Relaxed structures from a DFT study of ZnI adsorbed on Mo(110)

They can include metastable forms and reference structures, such as a clean host or a free molecule. Learned potentials proposed many of the starting structures, and made any amorphous part.

A slab (IMo64Zn), relaxed in rev-vdW-DF2 with the first 32 atoms held:
66
Lattice="10.9074 0 0 -3.6358 10.2836 0 0 0 25" pbc="T T F"
Mo 0 0 6
Mo 2.727 0 6
Mo 5.454 0 6
Mo 8.181 0 6
Mo -0.909 2.571 6
Mo 1.818 2.571 6
Mo 4.545 2.571 6
Mo 7.272 2.571 6
Mo -1.818 5.142 6
Mo 0.909 5.142 6
Mo 3.636 5.142 6
Mo 6.363 5.142 6
Mo -2.727 7.713 6
Mo 0 7.713 6
Mo 2.727 7.713 6
Mo 5.454 7.713 6
Mo 0.909 1.285 8.226
Mo 3.636 1.285 8.226
Mo 6.363 1.285 8.226
Mo 9.089 1.285 8.226
Mo 0 3.856 8.226
Mo 2.727 3.856 8.226
Mo 5.454 3.856 8.226
Mo 8.181 3.856 8.226
Mo -0.909 6.427 8.226
Mo 1.818 6.427 8.226
Mo 4.545 6.427 8.226
Mo 7.272 6.427 8.226
Mo -1.818 8.998 8.226
Mo 0.909 8.998 8.226
Mo 3.636 8.998 8.226
Mo 6.363 8.998 8.226
Mo 3.643 5.15 10.448
Mo 7.267 10.275 10.449
Mo 5.451 0.002 10.47
Mo 8.18 -0.001 10.464
Mo 1.818 2.571 10.463
Mo 4.547 2.569 10.463
Mo 7.271 2.571 10.463
Mo 9.993 2.571 10.46
Mo -1.815 5.14 10.466
Mo 0.907 5.147 10.46
Mo 6.364 5.141 10.464
Mo -2.725 7.712 10.465
Mo 0 7.713 10.463
Mo 2.728 7.714 10.463
Mo 5.452 7.714 10.463
Mo -0.906 10.282 10.462
Mo 0.913 1.262 12.593
Mo 3.633 1.288 12.621
Mo 6.368 1.283 12.601
Mo 9.082 1.297 12.602
Mo -0.008 3.863 12.626
Mo 2.75 3.86 12.594
Mo 5.449 3.854 12.604
Mo 8.185 3.856 12.603
Mo -0.907 6.424 12.603
Mo 1.805 6.431 12.603
Mo 4.543 6.422 12.595
Mo 7.265 6.432 12.599
Mo -1.817 9.003 12.604
Mo 0.913 8.995 12.601
Mo 3.64 8.996 12.604
Mo 6.367 9.001 12.596
Zn 1.462 2.826 14.775
I 1.827 2.525 17.187

A slab (IMo64Zn), relaxed in rev-vdW-DF2 with the first 32 atoms held:
66
Lattice="10.9074 0 0 -3.6358 10.2836 0 0 0 25" pbc="T T F"
Mo 0 0 6
Mo 2.727 0 6
Mo 5.454 0 6
Mo 8.181 0 6
Mo -0.909 2.571 6
Mo 1.818 2.571 6
Mo 4.545 2.571 6
Mo 7.272 2.571 6
Mo -1.818 5.142 6
Mo 0.909 5.142 6
Mo 3.636 5.142 6
Mo 6.363 5.142 6
Mo -2.727 7.713 6
Mo 0 7.713 6
Mo 2.727 7.713 6
Mo 5.454 7.713 6
Mo 0.909 1.285 8.226
Mo 3.636 1.285 8.226
Mo 6.363 1.285 8.226
Mo 9.089 1.285 8.226
Mo 0 3.856 8.226
Mo 2.727 3.856 8.226
Mo 5.454 3.856 8.226
Mo 8.181 3.856 8.226
Mo -0.909 6.427 8.226
Mo 1.818 6.427 8.226
Mo 4.545 6.427 8.226
Mo 7.272 6.427 8.226
Mo -1.818 8.998 8.226
Mo 0.909 8.998 8.226
Mo 3.636 8.998 8.226
Mo 6.363 8.998 8.226
Mo 0.014 0.017 10.436
Mo 3.629 5.121 10.439
Mo 2.724 0.001 10.462
Mo -0.903 2.577 10.451
Mo 1.822 2.57 10.465
Mo 4.547 2.571 10.457
Mo 7.271 2.58 10.452
Mo 0.907 5.147 10.469
Mo 6.357 5.147 10.463
Mo 9.082 5.145 10.468
Mo 0.001 7.713 10.461
Mo 2.734 7.709 10.476
Mo 5.455 7.715 10.466
Mo 8.173 7.715 10.472
Mo 1.822 10.276 10.464
Mo 4.548 10.269 10.48
Mo 0.915 1.29 12.616
Mo 3.626 1.281 12.607
Mo 6.308 1.317 12.613
Mo 9.151 1.301 12.587
Mo 0.011 3.849 12.597
Mo 2.718 3.858 12.598
Mo 5.453 3.853 12.608
Mo 8.157 3.865 12.608
Mo -0.915 6.433 12.618
Mo 1.796 6.42 12.6
Mo 4.546 6.388 12.599
Mo 7.324 6.386 12.629
Mo -1.814 8.994 12.598
Mo 0.901 8.989 12.607
Mo 6.397 9.003 12.628
Mo 3.581 9.001 12.667
Zn 7.699 0.678 14.752
I 5.112 7.893 14.925
